Relaxed point defects in Ag2CuAsO4 (P1)

Each is one defect in a periodic cell, named by the atoms that it adds and removes. Nearby atoms may have rearranged, and its site needn't be the most stable one. Unless it was free, the lattice is the bulk crystal's, which may come from another functional.

One interstitial H atom (Ag4As2Cu2HO8), relaxed in r2SCAN with the lattice free:
17
Lattice="2.3124 -3.3627 3.8064 -3.5273 2.3358 3.7375 -5.9221 -4.8568 0.4972" pbc="T T T"
O -1.593 -1.845 1.003
As -0.549 -2.531 2.23
Ag -4.458 -4.82 2.443
O -6.396 -3.696 2.958
O -4.843 -1.345 2.994
Cu -2.063 -5.069 3.388
O -0.88 -1.692 3.638
H -5.132 -0.181 3.964
Ag -3.299 -2.801 4.076
Cu -7.42 -4.406 4.363
O -3.321 -5.943 4.462
O -2.456 -0.095 5.422
Ag -0.915 -3.45 5.487
As -3.847 -5.501 6.046
O -5.244 -4.576 6.063
O -4.338 -1.872 6.061
Ag -6.854 -5.912 7.451
